Relaxed point defects in Cu3POSe3 (Cm)

Each is one defect in a periodic cell, named by the atoms that it adds and removes. Nearby atoms may have rearranged, and its site needn't be the most stable one. Unless it was free, the lattice is the bulk crystal's, which may come from another functional.

P in place of one Se atom (Cu18O6P7Se17, charge -1), relaxed in r2SCAN:
48
Lattice="4.1979 7.4543 4.9436 8.124 3.7272 -4.9116 -8.3052 3.7272 -4.9543" pbc="T T T"
Cu 2.815 5.863 -7.066
Cu 2.831 9.046 -7.093
Cu -1.307 5.38 -7.043
Se -3.385 5.453 -5.868
Se 4.858 5.464 -5.905
Se 0.738 9.189 -5.889
Se 0.738 5.658 -5.848
Cu 3.943 7.44 -5.094
P 4.571 3.737 -4.423
P 0.499 7.432 -4.448
P 4.559 11.164 -4.424
P -3.534 3.717 -4.347
O -4.855 3.711 -3.551
O 3.366 3.705 -3.48
O -0.711 7.433 -3.522
O 7.469 7.451 -3.528
O 3.349 11.193 -3.489
P -1.699 3.721 -3.293
Se 6.552 3.737 -3.28
Se 2.467 7.463 -3.302
Se 6.537 11.185 -3.28
Cu -1.216 1.822 -2.257
Cu -1.217 5.63 -2.272
Cu 2.912 2.081 -2.097
Cu 2.887 5.378 -2.122
Cu 7.006 5.843 -2.122
Cu -1.217 9.095 -2.127
Cu 6.99 9.095 -2.111
Cu 2.869 9.558 -2.115
Se 0.797 1.967 -0.96
Se 0.789 5.49 -0.956
Se -3.263 5.693 -0.983
Se -3.314 9.194 -0.962
Se 4.921 5.706 -0.92
Se 4.908 9.243 -0.912
Se 0.796 9.444 -0.928
Se 9.025 9.419 -0.913
Cu 4.01 3.713 -0.14
Cu 8.099 7.437 -0.15
Cu -0.103 7.467 -0.146
Cu 3.888 11.181 -0.041
P 0.563 3.726 0.463
P 4.68 7.471 0.506
O 3.465 7.457 1.429
Se 2.513 3.714 1.637
Se 6.644 7.448 1.657
Cu 2.977 5.827 2.782
Cu 4.126 7.446 4.812

P in place of one Cu atom (Cu17O6P7Se18, charge +2), relaxed in r2SCAN:
48
Lattice="4.1979 7.4543 4.9436 8.124 3.7272 -4.9116 -8.3052 3.7272 -4.9543" pbc="T T T"
Cu 2.675 6.067 -7.198
Cu 2.851 9.014 -6.998
Se 4.699 5.37 -6.008
Se -3.329 5.527 -5.925
Se 0.737 5.673 -5.869
Se 0.719 9.164 -5.882
Cu 3.934 7.333 -5.103
Cu -0.19 10.985 -4.816
P 4.538 3.689 -4.503
P -3.564 3.761 -4.51
P 0.504 7.418 -4.436
P 4.627 11.059 -4.353
O -4.808 3.782 -3.624
O 3.413 3.736 -3.491
Se 6.665 3.714 -3.458
O -0.709 7.428 -3.506
O 3.377 11.132 -3.482
O 7.534 7.496 -3.437
Se -1.637 3.725 -3.276
Se 2.473 7.417 -3.294
Se 6.562 11.216 -3.227
Cu 7.033 5.796 -2.217
Cu -1.151 9.089 -2.23
Cu 6.988 9.123 -2.167
Cu 2.936 9.48 -2.152
Cu 2.943 12.819 -2.194
Cu 2.908 2.192 -2.073
Cu 2.894 5.382 -2.072
Cu -1.142 5.812 -2.096
Se 4.974 5.677 -0.968
Se 4.953 9.204 -0.952
Se 0.853 9.472 -0.995
Se 0.827 2.141 -0.902
Se -3.243 5.618 -0.893
Se -3.239 9.054 -0.949
Se 0.862 5.606 -0.828
Se 8.893 9.252 -0.785
Cu -0.188 7.587 -0.182
Cu 4.06 3.75 -0.1
Cu 4.093 11.147 -0.072
P 4.688 7.453 0.45
P 0.633 3.85 0.563
O 3.431 7.452 1.298
Se 2.602 3.685 1.7
Se 6.53 7.499 1.788
Cu 2.924 9.024 2.78
Cu 2.848 5.623 3.044
P 3.674 7.376 4.249

P in place of one Cu atom (Cu17O6P7Se18, charge +1, atomic moments summing to 0.7 μB), loosely relaxed in r2SCAN:
48
Lattice="4.1979 7.4543 4.9436 8.124 3.7272 -4.9116 -8.3052 3.7272 -4.9543" pbc="T T T"
Cu 2.676 6.009 -7.219
Cu 2.829 9.044 -6.986
Se 4.673 5.371 -6.013
Se -3.322 5.545 -5.94
Se 0.696 5.679 -5.92
Se 0.703 9.178 -5.867
Cu 3.841 7.305 -5.099
Cu -0.215 11.006 -4.813
P 4.518 3.702 -4.511
P -3.568 3.777 -4.518
P 0.475 7.403 -4.455
P 4.663 10.992 -4.371
O -4.809 3.791 -3.629
O 3.395 3.744 -3.491
Se 6.661 3.753 -3.5
O -0.748 7.397 -3.539
O 3.401 11.077 -3.509
O 7.569 7.504 -3.435
Se -1.642 3.714 -3.297
Se 2.42 7.406 -3.278
Se 6.58 11.151 -3.206
Cu 2.91 12.793 -2.279
Cu 7.036 5.809 -2.219
Cu -1.187 9.029 -2.244
Cu 2.946 9.478 -2.151
Cu 2.923 2.165 -2.098
Cu 2.884 5.37 -2.065
Cu 7.036 9.084 -2.118
Cu -1.12 5.771 -2.046
Se 0.831 2.284 -0.973
Se 4.97 5.691 -0.981
Se 4.965 9.207 -0.956
Se 0.837 9.509 -1.033
Se -3.24 5.521 -0.878
Se 0.892 5.698 -0.768
Se -3.14 9.01 -0.826
Se 8.933 9.248 -0.749
Cu -0.237 7.647 -0.197
Cu 4.065 3.755 -0.1
Cu 4.047 11.16 -0.12
P 4.677 7.466 0.445
P 0.666 3.895 0.565
O 3.411 7.489 1.267
Se 2.635 3.721 1.723
Se 6.503 7.465 1.803
Cu 2.931 9.015 2.784
Cu 2.968 5.585 3.186
P 3.717 7.456 4.277
